Tetragonal Sn2CO2 from first principles

The formula and the starting structure were drawn at random, so another structure may well be more stable.

Method
PBE+D3(BJ): plane-wave DFT (GPAW), gave the structure

Computing times, on virtual CPUs of a shared server
Method | k-points | One run
PBE+D3(BJ) (GPAW) | 10×10×10 | 2.5 min on 8 CPUs
One run is the wall time to compute the 5-atom cell from scratch, at fixed geometry with those k-points, plus any analysis of its bands, orbitals and charges, which differs between methods.

A machine-learned potential finds that this structure, once disturbed, distorts and gains at least 49 meV per atom. The formation energy's elemental references include diamond-cubic C.

Structure
Tetragonal, I-4m2 (No. 119), with a = 3.498 Å, c = 11.836 Å
C 2b (0, 0, 1/2)
O 4e (0, 0, 0.1907)
Sn 4f (1/2, 0, 0.1064)

Sn has 2 C at 2.16 and 2 O at 2.01 Å.

Properties
Property | PBE+D3(BJ)
Band gap (eV) | 0.14
Formation energy (eV/atom) | −0.485
Volume per atom (Å³) | 14.48

The PBE+D3(BJ) gap is so narrow that the bands may be crossed or inverted.